Relaxed structures from a DFT study of Cu at the coincidence interface of Rh(111) with Al-terminated α-Al2O3(0001)

They can include metastable forms and reference structures, such as a clean host or a free molecule. Learned potentials proposed many of the starting structures, and made any amorphous part.

A slab (Al32CuO48Rh83), relaxed in r2SCAN with the first 28 atoms held:
164
Lattice="8.0621 4.6547 0 -8.0621 4.6547 0 0 0 35.74" pbc="T T F"
O 1.308 0.843 13.251
O 2.65 3.039 13.251
O 0.077 3.103 13.251
O -2.723 3.17 13.251
O 5.34 3.17 13.251
O -3.954 5.43 13.251
O -1.381 5.367 13.251
O 4.108 5.43 13.251
O 6.681 5.367 13.251
O 1.308 5.497 13.251
O 2.65 7.694 13.251
O 0.077 7.757 13.251
Al -1.342 2.328 13.843
Al -5.373 4.655 13.843
Al 2.689 4.655 13.843
Al -1.342 6.983 13.843
Rh 0.012 1.548 16.164
Rh 2.687 1.564 16.164
Rh -4.019 3.876 16.164
Rh -1.344 3.891 16.164
Rh 1.336 3.872 16.164
Rh 4.043 3.876 16.164
Rh 6.718 3.891 16.164
Rh -2.695 6.199 16.164
Rh 0.012 6.203 16.164
Rh 2.687 6.219 16.164
Rh 5.367 6.199 16.164
Rh 1.336 8.527 16.164
Al 0.001 0.001 6.5
Al -4.03 2.328 6.5
Al 4.032 2.328 6.5
Al 0.001 4.656 6.5
O 2.576 1.531 6.708
O 0.039 1.661 6.708
O 1.419 3.793 6.708
O -1.455 3.859 6.708
O 6.607 3.859 6.708
O -3.992 3.988 6.708
O 4.07 3.988 6.708
O -2.611 6.12 6.708
O 5.451 6.12 6.708
O 2.576 6.186 6.708
O 0.039 6.315 6.708
O 1.42 8.447 6.708
Al -1.342 2.328 7.623
Al -5.373 4.655 7.623
Al 2.689 4.655 7.623
Al -1.342 6.983 7.623
Al 1.345 2.328 7.877
Al -2.686 4.655 7.877
Al 5.376 4.655 7.877
Al 1.345 6.983 7.877
O -1.342 0.876 8.885
O -2.6 3.054 8.885
O -0.085 3.055 8.885
O -5.373 3.204 8.885
O 2.689 3.203 8.885
O -6.631 5.381 8.885
O -4.116 5.382 8.885
O 1.431 5.381 8.885
O 3.946 5.382 8.885
O -1.342 5.531 8.885
O -2.6 7.708 8.885
O -0.085 7.709 8.885
Al 0.001 0.001 9.773
Al -4.03 2.328 9.773
Al 4.032 2.328 9.773
Al 0.001 4.655 9.773
Al -1.342 2.328 10.22
Al -5.373 4.655 10.22
Al 2.689 4.655 10.22
Al -1.342 6.983 10.22
O 0.011 1.448 11.091
O 2.774 1.613 11.091
O -4.02 3.776 11.091
O 4.042 3.776 11.091
O -1.257 3.94 11.091
O 1.25 3.923 11.091
O 6.805 3.94 11.091
O 0.011 6.103 11.091
O -2.781 6.251 11.091
O 2.774 6.268 11.091
O 5.281 6.251 11.091
O 1.25 8.578 11.091
Al 1.345 2.328 12.083
Al -2.686 4.655 12.083
Al 5.376 4.655 12.083
Al 1.345 6.983 12.083
Al 0.001 0.001 12.347
Al -4.03 2.328 12.347
Al 4.033 2.328 12.347
Al 0.001 4.655 12.347
Rh -1.342 0.789 18.325
Rh -5.372 3.116 18.324
Rh -2.677 3.095 18.325
Rh -0.012 3.1 18.324
Rh 2.69 3.116 18.325
Rh -6.708 5.423 18.325
Rh -4.042 5.426 18.325
Rh -1.341 5.443 18.325
Rh 1.354 5.422 18.325
Rh 4.019 5.426 18.325
Rh -2.677 7.749 18.324
Rh -0.011 7.753 18.325
Rh 0.001 0 20.496
Rh -4.026 2.325 20.503
Rh -1.343 2.329 20.51
Rh 1.343 2.329 20.493
Rh 4.027 2.325 20.503
Rh -5.373 4.654 20.51
Rh -2.687 4.655 20.494
Rh 0.001 4.66 20.503
Rh 2.688 4.655 20.513
Rh 5.374 4.654 20.492
Rh -1.345 6.982 20.51
Rh 1.346 6.982 20.492
Rh -2.686 1.552 22.707
Rh 0.002 1.55 22.703
Rh 2.688 1.552 22.706
Rh -6.719 3.881 22.704
Rh -4.032 3.882 22.704
Rh -1.343 3.877 22.704
Rh 1.346 3.877 22.705
Rh 4.035 3.882 22.705
Rh 6.722 3.881 22.704
Rh -2.683 6.208 22.705
Rh 0.001 6.207 22.707
Rh 2.685 6.208 22.705
Rh -1.345 0.779 24.903
Rh 1.349 0.779 24.902
Rh -5.38 3.109 24.912
Rh -2.688 3.105 24.911
Rh 0.001 3.096 24.912
Rh 2.693 3.107 24.912
Rh 5.384 3.108 24.912
Rh -4.027 5.434 24.911
Rh -1.341 5.43 24.911
Rh 1.346 5.428 24.911
Rh 4.03 5.434 24.911
Rh 0.002 7.756 24.903
Cu 0.003 0.002 27.045
Rh -4.033 2.331 27.082
Rh -1.335 2.314 27.089
Rh 1.339 2.314 27.081
Rh 4.036 2.331 27.083
Rh -5.389 4.658 27.088
Rh -2.685 4.656 27.084
Rh 0.002 4.652 27.082
Rh 2.689 4.657 27.09
Rh 5.393 4.658 27.081
Rh -1.332 6.997 27.088
Rh 1.336 6.996 27.083
Rh 0.001 1.537 29.207
Rh -2.685 1.553 29.225
Rh 2.69 1.553 29.226
Rh -6.73 3.889 29.208
Rh -4.035 3.881 29.232
Rh -1.341 3.877 29.233
Rh 1.345 3.876 29.232
Rh 4.036 3.882 29.232
Rh 6.732 3.887 29.207
Rh -2.682 6.21 29.233
Rh 0.001 6.207 29.225
Rh 2.686 6.21 29.232
